Relaxed structures from a DFT study of these cases:
- SiHCl3 adsorbed on Si0.5Ge0.5(100)-(2×1), with one H on each dimer atom
- the reaction Ge-H* + SiHCl3 → Ge-Cl* + SiH2Cl2 on Si0.5Ge0.5(100)-(2×1), with one H on each dimer atom
- the reaction Si-H* + SiHCl3 → Si-Cl* + SiH2Cl2 on Si0.5Ge0.5(100)-(2×1), with one H on each dimer atom
- the reaction Ge-H* + SiHCl3 → Ge-SiHCl2* + HCl on Si0.5Ge0.5(100)-(2×1), with one H on each dimer atom

They can include metastable forms and reference structures, such as a clean host or a free molecule. Learned potentials proposed many of the starting structures, and made any amorphous part.

A slab (Cl3Ge28H25Si29), relaxed in r2SCAN+rVV10 with the first 32 atoms held:
85
Lattice="11.0667 0 0 0 11.0667 0 0 0 27.5" pbc="T T F"
H 3.598 0.842 6.015
H 9.121 0.841 6.006
H 4.704 1.916 6.021
H 10.257 1.954 6.036
H 0.807 3.582 6.037
H 6.372 3.599 6.017
H 1.93 4.685 6.029
H 7.483 4.721 6.046
H 9.133 6.326 6.044
H 3.584 6.371 6
H 4.724 7.488 6.036
H 10.237 7.505 6.044
H 0.831 9.102 6.049
H 6.342 9.119 6.042
H 1.928 10.234 6.017
H 7.467 10.225 6.018
Ge 2.767 0 6.959
Ge 8.3 0 6.959
Si 0 2.767 6.959
Ge 5.533 2.767 6.959
Ge 2.767 5.533 6.959
Si 8.3 5.533 6.959
Si 0 8.3 6.959
Si 5.533 8.3 6.959
Si 1.383 1.383 8.343
Ge 6.917 1.383 8.343
Si 4.15 4.15 8.343
Ge 9.683 4.15 8.343
Si 1.383 6.917 8.343
Si 6.917 6.917 8.343
Ge 4.15 9.683 8.343
Ge 9.683 9.683 8.343
Si 2.724 2.807 9.675
Si 0.051 5.513 9.704
Ge 5.532 5.533 9.72
Ge 2.753 8.277 9.741
Si 8.259 8.303 9.689
Si 5.55 11.047 9.715
Ge 11.064 0.046 9.76
Ge 8.332 2.741 9.786
Ge 4.119 1.385 10.986
Ge 9.666 6.9 10.987
Si 1.367 4.127 11.137
Si 6.933 4.163 11.058
Si 1.396 9.7 11.053
Si 9.717 1.4 11.228
Ge 4.16 6.916 11.22
Ge 6.907 9.667 11.169
Ge 5.537 2.776 12.366
Si 8.279 5.543 12.354
Ge 11.054 8.326 12.363
Si 2.768 11.055 12.352
Si 0.037 2.765 12.583
Ge 2.728 5.49 12.62
Si 5.535 8.303 12.634
Ge 8.344 11.062 12.633
Si 1.459 1.283 13.82
Si 6.985 6.838 13.836
Si 4.081 9.771 13.828
Ge 6.835 1.44 13.931
Ge 9.629 4.238 13.853
Ge 1.286 6.988 13.933
Si 9.783 9.613 13.91
Ge 4.227 4.075 13.953
Si 5.006 0.444 15.1
Ge 3.272 2.159 15.133
Si 6.066 5.082 15.115
Si 10.505 6.065 15.123
Ge 8.786 7.795 15.111
Ge 2.271 8.879 15.125
Si 0.512 10.591 15.076
Ge 7.776 3.326 15.166
H 5.35 0.033 16.492
H 5.725 5.509 16.503
H 10.808 5.681 16.53
H 8.364 8.158 16.542
H 0.168 11.006 16.469
H 2.855 2.459 16.579
H 8.187 2.984 16.607
H 2.383 5.149 16.624
H 2.685 8.543 16.566
Si 2.188 4.946 18.066
Cl 0.751 3.547 18.394
Cl 3.934 4.328 18.9
Cl 1.621 6.699 18.921

A slab (Cl3Ge28H25Si29), relaxed in r2SCAN+rVV10 with the first 32 atoms held:
85
Lattice="11.0667 0 0 0 11.0667 0 0 0 27.5" pbc="T T F"
H 3.598 0.842 6.015
H 9.121 0.841 6.006
H 4.704 1.916 6.021
H 10.257 1.954 6.036
H 0.807 3.582 6.037
H 6.372 3.599 6.017
H 1.93 4.685 6.029
H 7.483 4.721 6.046
H 9.133 6.326 6.044
H 3.584 6.371 6
H 4.724 7.488 6.036
H 10.237 7.505 6.044
H 0.831 9.102 6.049
H 6.342 9.119 6.042
H 1.928 10.234 6.017
H 7.467 10.225 6.018
Ge 2.767 0 6.959
Ge 8.3 0 6.959
Si 0 2.767 6.959
Ge 5.533 2.767 6.959
Ge 2.767 5.533 6.959
Si 8.3 5.533 6.959
Si 0 8.3 6.959
Si 5.533 8.3 6.959
Si 1.383 1.383 8.343
Ge 6.917 1.383 8.343
Si 4.15 4.15 8.343
Ge 9.683 4.15 8.343
Si 1.383 6.917 8.343
Si 6.917 6.917 8.343
Ge 4.15 9.683 8.343
Ge 9.683 9.683 8.343
Si 2.724 2.806 9.674
Si 0.05 5.513 9.702
Ge 5.534 5.533 9.721
Ge 2.753 8.278 9.742
Si 8.259 8.304 9.688
Si 5.551 11.047 9.713
Ge 11.064 0.045 9.761
Ge 8.332 2.74 9.787
Ge 4.119 1.384 10.983
Ge 9.665 6.901 10.985
Si 1.365 4.125 11.133
Si 6.933 4.162 11.061
Si 1.394 9.701 11.057
Si 9.715 1.399 11.232
Ge 4.162 6.919 11.221
Ge 6.909 9.67 11.169
Ge 5.534 2.773 12.365
Si 8.281 5.544 12.355
Ge 11.051 8.324 12.364
Si 2.771 11.057 12.353
Si 0.036 2.764 12.584
Ge 2.726 5.489 12.61
Si 5.54 8.309 12.634
Ge 8.342 11.06 12.643
Si 1.463 1.287 13.821
Si 6.99 6.843 13.836
Si 4.087 9.776 13.831
Ge 6.827 1.439 13.94
Ge 4.219 4.074 13.943
Ge 9.632 4.241 13.854
Ge 1.284 6.98 13.924
Si 9.782 9.606 13.92
Si 4.993 0.453 15.115
Ge 7.76 3.343 15.149
Si 6.051 5.09 15.102
Si 10.523 6.051 15.14
Ge 8.794 7.78 15.123
Ge 2.279 8.863 15.113
Si 0.531 10.576 15.059
Ge 3.258 2.177 15.151
H 5.342 0.028 16.502
H 5.713 5.499 16.497
H 10.863 5.653 16.537
H 8.352 8.146 16.548
H 0.229 10.976 16.462
H 8.675 0.369 16.641
H 2.828 2.52 16.586
H 8.15 3.042 16.604
H 2.672 8.529 16.561
Si 8.915 0.568 18.077
Cl 10.321 2.008 18.367
Cl 9.563 9.895 18.9
Cl 7.18 1.129 18.973

A slab (Cl3Ge28H25Si29), relaxed in r2SCAN+rVV10 with the first 32 atoms held:
85
Lattice="11.0667 0 0 0 11.0667 0 0 0 27.5" pbc="T T F"
H 3.598 0.842 6.015
H 9.121 0.841 6.006
H 4.704 1.916 6.021
H 10.257 1.954 6.036
H 0.807 3.582 6.037
H 6.372 3.599 6.017
H 1.93 4.685 6.029
H 7.483 4.721 6.046
H 9.133 6.326 6.044
H 3.584 6.371 6
H 4.724 7.488 6.036
H 10.237 7.505 6.044
H 0.831 9.102 6.049
H 6.342 9.119 6.042
H 1.928 10.234 6.017
H 7.467 10.225 6.018
Ge 2.767 0 6.959
Ge 8.3 0 6.959
Si 0 2.767 6.959
Ge 5.533 2.767 6.959
Ge 2.767 5.533 6.959
Si 8.3 5.533 6.959
Si 0 8.3 6.959
Si 5.533 8.3 6.959
Si 1.383 1.383 8.343
Ge 6.917 1.383 8.343
Si 4.15 4.15 8.343
Ge 9.683 4.15 8.343
Si 1.383 6.917 8.343
Si 6.917 6.917 8.343
Ge 4.15 9.683 8.343
Ge 9.683 9.683 8.343
Si 2.725 2.807 9.674
Si 0.051 5.513 9.702
Ge 5.533 5.534 9.722
Ge 2.754 8.277 9.742
Si 8.258 8.303 9.688
Si 5.55 11.047 9.714
Ge 11.064 0.045 9.761
Ge 8.332 2.74 9.787
Ge 4.118 1.385 10.983
Ge 9.666 6.9 10.984
Si 1.37 4.131 11.134
Si 6.932 4.163 11.061
Si 1.396 9.701 11.057
Si 9.714 1.397 11.229
Ge 4.163 6.92 11.224
Ge 6.903 9.664 11.168
Ge 5.534 2.774 12.366
Si 8.281 5.544 12.353
Ge 11.052 8.323 12.363
Si 2.77 11.057 12.353
Si 0.039 2.767 12.573
Ge 2.731 5.494 12.62
Si 5.537 8.305 12.645
Ge 8.337 11.055 12.633
Si 1.459 1.291 13.813
Ge 9.637 4.238 13.842
Si 6.994 6.838 13.844
Si 4.081 9.779 13.839
Ge 6.826 1.432 13.931
Ge 1.285 6.987 13.933
Si 9.775 9.606 13.91
Ge 4.227 4.074 13.954
Si 4.991 0.458 15.117
Ge 3.252 2.176 15.147
Ge 7.791 3.311 15.148
Si 6.086 5.062 15.101
Si 10.523 6.046 15.135
Ge 8.8 7.78 15.126
Ge 2.25 8.895 15.113
Si 0.498 10.604 15.061
H 5.343 0.042 16.506
H 5.781 5.462 16.503
H 10.859 5.633 16.528
H 0.159 11.014 16.456
H 2.809 2.514 16.578
H 8.197 2.977 16.593
H 3.141 5.935 16.634
H 8.372 8.15 16.554
H 2.633 8.594 16.569
Si 3.359 6.124 18.075
Cl 4.768 7.553 18.396
Cl 3.98 4.373 18.897
Cl 1.616 6.695 18.947

A slab (Cl3Ge28H25Si29), relaxed in r2SCAN+rVV10 with the first 32 atoms held:
85
Lattice="11.0667 0 0 0 11.0667 0 0 0 27.5" pbc="T T F"
H 3.598 0.842 6.015
H 9.121 0.841 6.006
H 4.704 1.916 6.021
H 10.257 1.954 6.036
H 0.807 3.582 6.037
H 6.372 3.599 6.017
H 1.93 4.685 6.029
H 7.483 4.721 6.046
H 9.133 6.326 6.044
H 3.584 6.371 6
H 4.724 7.488 6.036
H 10.237 7.505 6.044
H 0.831 9.102 6.049
H 6.342 9.119 6.042
H 1.928 10.234 6.017
H 7.467 10.225 6.018
Ge 2.767 0 6.959
Ge 8.3 0 6.959
Si 0 2.767 6.959
Ge 5.533 2.767 6.959
Ge 2.767 5.533 6.959
Si 8.3 5.533 6.959
Si 0 8.3 6.959
Si 5.533 8.3 6.959
Si 1.383 1.383 8.343
Ge 6.917 1.383 8.343
Si 4.15 4.15 8.343
Ge 9.683 4.15 8.343
Si 1.383 6.917 8.343
Si 6.917 6.917 8.343
Ge 4.15 9.683 8.343
Ge 9.683 9.683 8.343
Si 2.726 2.806 9.675
Si 0.05 5.513 9.703
Ge 5.534 5.533 9.72
Ge 2.754 8.278 9.741
Si 8.258 8.304 9.689
Si 5.55 11.046 9.715
Ge 11.062 0.045 9.759
Ge 8.332 2.739 9.786
Ge 4.12 1.384 10.986
Ge 9.665 6.901 10.986
Si 1.368 4.128 11.134
Si 6.934 4.162 11.058
Si 1.394 9.702 11.052
Si 9.712 1.395 11.229
Ge 4.166 6.922 11.219
Ge 6.906 9.667 11.172
Ge 5.538 2.775 12.366
Si 8.279 5.544 12.353
Ge 11.054 8.326 12.362
Si 2.766 11.056 12.351
Si 0.034 2.762 12.572
Ge 2.733 5.495 12.609
Si 5.539 8.306 12.644
Ge 8.339 11.057 12.643
Si 1.454 1.287 13.813
Ge 9.632 4.233 13.84
Si 6.991 6.835 13.846
Si 4.076 9.776 13.835
Ge 6.828 1.439 13.941
Ge 4.229 4.082 13.942
Ge 1.293 6.989 13.921
Si 9.783 9.607 13.917
Si 4.972 0.471 15.098
Ge 3.244 2.192 15.133
Si 6.067 5.076 15.117
Si 10.537 6.037 15.121
Ge 8.815 7.764 15.111
Ge 2.265 8.878 15.127
Si 0.511 10.596 15.073
Ge 7.783 3.326 15.16
H 5.28 0.066 16.498
H 5.723 5.489 16.509
H 10.872 5.641 16.52
H 0.17 11.02 16.463
H 2.821 2.527 16.572
H 8.212 2.99 16.597
H 8.409 8.095 16.552
H 2.667 8.537 16.57
H 7.898 10.745 16.662
Si 7.685 10.549 18.103
Cl 6.321 9.077 18.424
Cl 7.004 1.212 18.924
Cl 9.446 10.035 18.974

A slab (Cl3Ge28H25Si29), relaxed in r2SCAN+rVV10 with the first 32 atoms held:
85
Lattice="11.0667 0 0 0 11.0667 0 0 0 27.5" pbc="T T F"
H 3.598 0.842 6.015
H 9.121 0.841 6.006
H 4.704 1.916 6.021
H 10.257 1.954 6.036
H 0.807 3.582 6.037
H 6.372 3.599 6.017
H 1.93 4.685 6.029
H 7.483 4.721 6.046
H 9.133 6.326 6.044
H 3.584 6.371 6
H 4.724 7.488 6.036
H 10.237 7.505 6.044
H 0.831 9.102 6.049
H 6.342 9.119 6.042
H 1.928 10.234 6.017
H 7.467 10.225 6.018
Ge 2.767 0 6.959
Ge 8.3 0 6.959
Si 0 2.767 6.959
Ge 5.533 2.767 6.959
Ge 2.767 5.533 6.959
Si 8.3 5.533 6.959
Si 0 8.3 6.959
Si 5.533 8.3 6.959
Si 1.383 1.383 8.343
Ge 6.917 1.383 8.343
Si 4.15 4.15 8.343
Ge 9.683 4.15 8.343
Si 1.383 6.917 8.343
Si 6.917 6.917 8.343
Ge 4.15 9.683 8.343
Ge 9.683 9.683 8.343
Si 2.725 2.806 9.675
Si 0.05 5.513 9.703
Ge 5.534 5.534 9.72
Ge 2.754 8.278 9.741
Si 8.258 8.304 9.69
Si 5.55 11.046 9.716
Ge 11.063 0.045 9.759
Ge 8.332 2.739 9.786
Ge 4.119 1.384 10.987
Ge 9.665 6.901 10.988
Si 1.368 4.128 11.134
Si 6.934 4.162 11.058
Si 1.395 9.702 11.053
Si 9.712 1.395 11.229
Ge 4.166 6.922 11.22
Ge 6.906 9.666 11.173
Ge 5.538 2.775 12.366
Si 8.279 5.543 12.355
Ge 11.054 8.326 12.363
Si 2.766 11.056 12.353
Si 0.034 2.761 12.573
Ge 2.734 5.495 12.61
Si 5.538 8.306 12.645
Ge 8.339 11.057 12.643
Si 1.453 1.287 13.815
Ge 9.632 4.233 13.842
Si 6.991 6.835 13.846
Si 4.077 9.776 13.838
Ge 6.828 1.439 13.941
Ge 4.229 4.082 13.943
Ge 1.293 6.989 13.923
Si 9.783 9.607 13.919
Si 4.972 0.473 15.099
Ge 3.244 2.192 15.134
Si 6.067 5.076 15.119
Si 10.538 6.037 15.122
Ge 8.816 7.762 15.111
Ge 2.265 8.878 15.129
Si 0.511 10.595 15.075
Ge 7.782 3.326 15.162
H 5.281 0.072 16.5
H 5.722 5.489 16.511
H 10.872 5.642 16.521
H 0.168 11.019 16.465
H 2.822 2.527 16.573
H 8.209 2.988 16.599
H 8.41 8.091 16.553
H 2.667 8.536 16.573
H 7.907 10.735 16.665
Si 7.683 10.515 18.1
Cl 6.292 9.06 18.389
Cl 7.026 1.173 18.949
Cl 9.43 9.957 18.972

A slab (Cl3Ge28H25Si29), relaxed in r2SCAN+rVV10 with the first 32 atoms held:
85
Lattice="11.0667 0 0 0 11.0667 0 0 0 27.5" pbc="T T F"
H 3.598 0.842 6.015
H 9.121 0.841 6.006
H 4.704 1.916 6.021
H 10.257 1.954 6.036
H 0.807 3.582 6.037
H 6.372 3.599 6.017
H 1.93 4.685 6.029
H 7.483 4.721 6.046
H 9.133 6.326 6.044
H 3.584 6.371 6
H 4.724 7.488 6.036
H 10.237 7.505 6.044
H 0.831 9.102 6.049
H 6.342 9.119 6.042
H 1.928 10.234 6.017
H 7.467 10.225 6.018
Ge 2.767 0 6.959
Ge 8.3 0 6.959
Si 0 2.767 6.959
Ge 5.533 2.767 6.959
Ge 2.767 5.533 6.959
Si 8.3 5.533 6.959
Si 0 8.3 6.959
Si 5.533 8.3 6.959
Si 1.383 1.383 8.343
Ge 6.917 1.383 8.343
Si 4.15 4.15 8.343
Ge 9.683 4.15 8.343
Si 1.383 6.917 8.343
Si 6.917 6.917 8.343
Ge 4.15 9.683 8.343
Ge 9.683 9.683 8.343
Si 2.725 2.807 9.676
Si 0.051 5.513 9.704
Ge 5.533 5.533 9.721
Ge 2.754 8.277 9.74
Si 8.259 8.303 9.689
Si 5.55 11.048 9.715
Ge 11.064 0.046 9.76
Ge 8.332 2.741 9.787
Ge 4.119 1.385 10.986
Ge 9.666 6.9 10.988
Si 1.367 4.128 11.138
Si 6.933 4.164 11.06
Si 1.395 9.7 11.053
Si 9.717 1.4 11.228
Ge 4.16 6.916 11.22
Ge 6.907 9.667 11.169
Ge 5.536 2.777 12.367
Si 8.281 5.543 12.357
Ge 11.053 8.326 12.363
Si 2.769 11.054 12.351
Si 0.036 2.766 12.583
Ge 2.728 5.491 12.62
Si 5.535 8.303 12.634
Ge 8.343 11.062 12.634
Si 1.459 1.283 13.817
Si 6.986 6.838 13.838
Si 4.081 9.771 13.831
Ge 6.833 1.44 13.932
Ge 9.629 4.237 13.857
Ge 1.285 6.988 13.932
Si 9.781 9.613 13.911
Ge 4.226 4.076 13.955
Si 5.004 0.445 15.103
Ge 3.268 2.159 15.132
Si 6.066 5.082 15.117
Si 10.509 6.065 15.128
Ge 8.786 7.794 15.114
Ge 2.27 8.876 15.126
Si 0.513 10.591 15.074
Ge 7.775 3.325 15.168
H 5.347 0.034 16.496
H 5.728 5.512 16.504
H 10.819 5.685 16.535
H 8.363 8.158 16.545
H 0.171 11.006 16.466
H 2.841 2.455 16.575
H 8.181 2.985 16.611
H 2.407 5.16 16.639
H 2.68 8.538 16.568
Si 2.256 4.932 18.083
Cl 0.788 3.568 18.427
Cl 4.009 4.24 18.841
Cl 1.771 6.68 18.993

A slab (Cl2Ge28H24Si29), relaxed in r2SCAN+rVV10 with the first 32 atoms held:
83
Lattice="11.0667 0 0 0 11.0667 0 0 0 27.5" pbc="T T F"
H 3.598 0.842 6.015
H 9.121 0.841 6.006
H 4.704 1.916 6.021
H 10.257 1.954 6.036
H 0.807 3.582 6.037
H 6.372 3.599 6.017
H 1.93 4.685 6.029
H 7.483 4.721 6.046
H 9.133 6.326 6.044
H 3.584 6.371 6
H 4.724 7.488 6.036
H 10.237 7.505 6.044
H 0.831 9.102 6.049
H 6.342 9.119 6.042
H 1.928 10.234 6.017
H 7.467 10.225 6.018
Ge 2.767 0 6.959
Ge 8.3 0 6.959
Si 0 2.767 6.959
Ge 5.533 2.767 6.959
Ge 2.767 5.533 6.959
Si 8.3 5.533 6.959
Si 0 8.3 6.959
Si 5.533 8.3 6.959
Si 1.383 1.383 8.343
Ge 6.917 1.383 8.343
Si 4.15 4.15 8.343
Ge 9.683 4.15 8.343
Si 1.383 6.917 8.343
Si 6.917 6.917 8.343
Ge 4.15 9.683 8.343
Ge 9.683 9.683 8.343
Si 2.726 2.805 9.675
Si 0.052 5.513 9.702
Ge 5.534 5.534 9.722
Ge 2.754 8.277 9.743
Si 8.255 8.304 9.686
Si 5.549 11.047 9.715
Ge 11.065 0.046 9.76
Ge 8.332 2.74 9.788
Ge 4.12 1.383 10.988
Ge 9.659 6.898 10.977
Si 1.373 4.13 11.134
Si 6.932 4.162 11.061
Si 1.396 9.701 11.057
Si 9.716 1.398 11.229
Ge 4.164 6.919 11.224
Ge 6.902 9.665 11.17
Ge 5.531 2.78 12.37
Si 8.282 5.543 12.353
Ge 11.039 8.327 12.351
Si 2.772 11.053 12.361
Si 0.042 2.768 12.572
Ge 2.735 5.491 12.622
Si 5.541 8.299 12.648
Ge 8.337 11.057 12.632
Si 1.465 1.296 13.815
Ge 9.642 4.24 13.841
Si 7 6.835 13.848
Si 4.09 9.776 13.85
Ge 6.83 1.437 13.927
Ge 1.27 6.987 13.907
Si 9.773 9.605 13.91
Ge 4.233 4.083 13.966
Si 4.998 0.465 15.118
Ge 7.797 3.313 15.147
Si 6.094 5.066 15.118
Si 10.526 6.047 15.139
Ge 8.805 7.779 15.13
Ge 2.242 8.888 15.105
Si 0.496 10.612 15.056
Ge 3.257 2.182 15.153
H 0.162 11.023 16.45
H 5.354 0.055 16.509
H 5.802 5.465 16.522
H 10.868 5.631 16.527
H 2.824 2.514 16.589
H 8.207 2.969 16.588
H 8.373 8.152 16.556
Cl 3.034 6.155 17.312
Si 2.539 8.155 17.336
H 3.551 8.84 18.168
Cl 0.727 8.341 18.295
